Relaxed surfaces of TiRe5Ta6 (P4/mmm)

Miller indices refer to the conventional cell with roughly a = 3.2 Å, c = 19.3 Å. A slab's termination, or an adsorbate's site, needn't be the most stable one. Unless it was free, the lattice is the bulk crystal's, which may come from another functional.

A (110) slab with Ta12Ti12 beyond the crystal's formula (Re15Ta30Ti15), relaxed in r2SCAN+rVV10:
60
Lattice="4.4916 0 0 0 19.2024 0 0 0 23.8831" pbc="T T F"
Ti 0 1.613 7.328
Ti 0 17.59 7.328
Ti 2.246 6.443 7.362
Ti 2.246 9.601 7.382
Ti 2.246 12.76 7.362
Ta 2.246 3.162 7.512
Ta 0 4.796 7.496
Ta 0 8.01 7.483
Ta 0 11.193 7.483
Ta 0 14.406 7.496
Ta 2.246 16.041 7.512
Ti 2.246 0 7.632
Ti 0 0 9.734
Re 2.246 1.591 9.679
Ta 0 3.103 9.719
Ta 2.246 4.88 9.705
Re 0 6.413 9.671
Ta 2.246 8.026 9.702
Re 0 9.601 9.679
Ta 2.246 11.177 9.702
Re 0 12.79 9.671
Ta 2.246 14.322 9.705
Ta 0 16.099 9.719
Re 2.246 17.611 9.679
Ti 2.246 0 11.942
Re 0 1.569 11.942
Ta 2.246 3.087 11.942
Ta 0 4.881 11.942
Re 2.246 6.429 11.942
Ta 0 8.026 11.942
Re 2.246 9.601 11.942
Ta 0 11.177 11.942
Re 2.246 12.773 11.942
Ta 0 14.321 11.942
Ta 2.246 16.115 11.942
Re 0 17.634 11.942
Ti 0 0 14.15
Re 2.246 1.591 14.204
Ta 0 3.103 14.164
Ta 2.246 4.88 14.178
Re 0 6.413 14.212
Ta 2.246 8.026 14.181
Re 0 9.601 14.204
Ta 2.246 11.177 14.181
Re 0 12.79 14.212
Ta 2.246 14.322 14.178
Ta 0 16.099 14.164
Re 2.246 17.611 14.204
Ti 2.246 0 16.251
Ta 2.246 3.162 16.371
Ta 0 4.796 16.388
Ta 0 8.01 16.4
Ta 0 11.193 16.4
Ta 0 14.406 16.388
Ta 2.246 16.041 16.371
Ti 2.246 6.443 16.521
Ti 2.246 9.601 16.501
Ti 2.246 12.76 16.521
Ti 0 1.613 16.555
Ti 0 17.59 16.555

A (110) slab with Re10Ti14 beyond the crystal's formula (Re25Ta18Ti17), relaxed in r2SCAN+rVV10:
60
Lattice="4.4916 0 0 0 19.2024 0 0 0 23.8831" pbc="T T F"
Ti 2.246 2.973 7.536
Ti 0 4.997 7.515
Ti 0 14.206 7.515
Ti 2.246 16.229 7.536
Ti 2.246 0 7.644
Re 0 1.529 7.593
Re 2.246 6.449 7.57
Ti 0 8.042 7.558
Re 2.246 9.601 7.578
Ti 0 11.16 7.558
Re 2.246 12.754 7.57
Re 0 17.674 7.593
Ti 0 0 9.742
Re 2.246 1.582 9.73
Ta 0 3.104 9.674
Ta 2.246 4.875 9.659
Re 0 6.412 9.71
Ta 2.246 8.021 9.679
Re 0 9.601 9.724
Ta 2.246 11.182 9.679
Re 0 12.791 9.71
Ta 2.246 14.328 9.659
Ta 0 16.099 9.674
Re 2.246 17.62 9.73
Ti 2.246 0 11.942
Re 0 1.586 11.942
Ta 2.246 3.103 11.942
Ta 0 4.865 11.942
Re 2.246 6.405 11.942
Ta 0 8.016 11.942
Re 2.246 9.601 11.942
Ta 0 11.187 11.942
Re 2.246 12.798 11.942
Ta 0 14.338 11.942
Ta 2.246 16.1 11.942
Re 0 17.617 11.942
Ti 0 0 14.142
Re 2.246 1.582 14.153
Ta 0 3.104 14.209
Ta 2.246 4.875 14.224
Re 0 6.412 14.173
Ta 2.246 8.021 14.204
Re 0 9.601 14.159
Ta 2.246 11.182 14.204
Re 0 12.791 14.173
Ta 2.246 14.328 14.224
Ta 0 16.099 14.209
Re 2.246 17.62 14.153
Ti 2.246 0 16.239
Re 0 1.529 16.29
Ti 2.246 2.973 16.347
Re 2.246 6.449 16.313
Ti 0 8.042 16.325
Re 2.246 9.601 16.305
Ti 0 11.16 16.325
Re 2.246 12.754 16.313
Ti 2.246 16.229 16.347
Re 0 17.674 16.29
Ti 0 4.997 16.368
Ti 0 14.206 16.368

A (110) slab with Ta22Ti2 beyond the crystal's formula (Re15Ta40Ti5), relaxed in r2SCAN+rVV10:
60
Lattice="4.4916 0 0 0 19.2024 0 0 0 23.8831" pbc="T T F"
Ta 2.246 6.418 7.343
Ta 2.246 9.601 7.348
Ta 2.246 12.784 7.343
Ta 0 1.541 7.364
Ta 0 17.661 7.364
Ta 2.246 3.158 7.463
Ta 0 4.793 7.462
Ta 0 8 7.456
Ta 0 11.203 7.456
Ta 0 14.41 7.462
Ta 2.246 16.044 7.463
Ti 2.246 0 7.573
Re 2.246 1.586 9.688
Ta 0 3.093 9.711
Ta 2.246 4.865 9.699
Re 0 6.407 9.671
Ta 2.246 8.017 9.701
Re 0 9.601 9.677
Ta 2.246 11.185 9.701
Re 0 12.795 9.671
Ta 2.246 14.338 9.699
Ta 0 16.109 9.711
Re 2.246 17.616 9.688
Ti 0 0 9.762
Ti 2.246 0 11.942
Re 0 1.575 11.942
Ta 2.246 3.086 11.942
Ta 0 4.875 11.942
Re 2.246 6.423 11.942
Ta 0 8.021 11.942
Re 2.246 9.601 11.942
Ta 0 11.181 11.942
Re 2.246 12.779 11.942
Ta 0 14.327 11.942
Ta 2.246 16.116 11.942
Re 0 17.628 11.942
Ti 0 0 14.121
Re 2.246 1.586 14.195
Ta 0 3.093 14.173
Ta 2.246 4.865 14.184
Re 0 6.407 14.212
Ta 2.246 8.017 14.182
Re 0 9.601 14.206
Ta 2.246 11.185 14.182
Re 0 12.795 14.212
Ta 2.246 14.338 14.184
Ta 0 16.109 14.173
Re 2.246 17.616 14.195
Ti 2.246 0 16.31
Ta 2.246 3.158 16.42
Ta 0 4.793 16.421
Ta 0 8 16.428
Ta 0 11.203 16.428
Ta 0 14.41 16.421
Ta 2.246 16.044 16.42
Ta 0 1.541 16.519
Ta 2.246 6.418 16.54
Ta 2.246 9.601 16.535
Ta 2.246 12.784 16.54
Ta 0 17.661 16.519

A (110) slab with Re5Ti7 beyond the crystal's formula (Re25Ta24Ti11), relaxed in r2SCAN+rVV10:
60
Lattice="4.4916 0 0 0 19.2024 0 0 0 23.8831" pbc="T T F"
Ta 2.246 3.05 7.504
Ta 0 4.931 7.498
Ti 0 8.014 7.504
Ta 0 11.136 7.502
Re 2.246 12.726 7.545
Ti 0 14.2 7.464
Ti 2.246 16.261 7.515
Ti 2.246 0.02 7.609
Re 0 1.618 7.574
Re 2.246 6.374 7.565
Re 2.246 9.559 7.575
Re 0 17.725 7.586
Ta 2.246 14.333 9.623
Ta 0 16.106 9.641
Ti 0 0.008 9.739
Re 2.246 1.597 9.726
Ta 0 3.116 9.718
Ta 2.246 4.866 9.709
Re 0 6.406 9.718
Ta 2.246 8.009 9.693
Re 0 9.587 9.716
Ta 2.246 11.173 9.669
Re 0 12.782 9.678
Re 2.246 17.636 9.717
Ti 2.246 0 11.942
Re 2.246 9.601 11.942
Ta 0 11.189 11.923
Re 2.246 12.793 11.916
Ta 0 14.34 11.905
Ta 2.246 16.1 11.908
Re 0 17.622 11.928
Re 0 1.58 11.955
Ta 2.246 3.102 11.975
Ta 0 4.863 11.978
Re 2.246 6.41 11.968
Ta 0 8.013 11.96
Ti 0 19.194 14.144
Re 2.246 1.566 14.167
Ta 0 3.097 14.242
Re 0 6.421 14.205
Ta 2.246 8.03 14.214
Re 0 9.615 14.167
Ta 2.246 11.194 14.19
Re 0 12.796 14.166
Ta 2.246 14.337 14.174
Ta 0 16.087 14.165
Re 2.246 17.606 14.157
Ta 2.246 4.87 14.26
Re 0 1.477 16.297
Re 2.246 6.476 16.338
Re 2.246 9.643 16.308
Re 2.246 12.828 16.319
Re 0 17.584 16.309
Ti 2.246 19.182 16.274
Ti 2.246 2.942 16.368
Ti 0 5.002 16.419
Ta 0 8.066 16.381
Ti 0 11.188 16.379
Ta 0 14.271 16.385
Ta 2.246 16.152 16.379
